Relaxed crystal structures

Nb2N3 (Pnma), relaxed in revTPSS:
{"group": "Pnma", "cell": {"a": 8.238, "b": 2.992, "c": 8.1}, "sites": [["Nb", "4c", 0.0218, 0.25, 0.1865], ["Nb", "4c", 0.1947, 0.25, 0.5042], ["N", "4c", 0.1216, 0.25, 0.951], ["N", "4c", 0.2781, 0.25, 0.2036], ["N", "4c", 0.4536, 0.25, 0.8739]]}
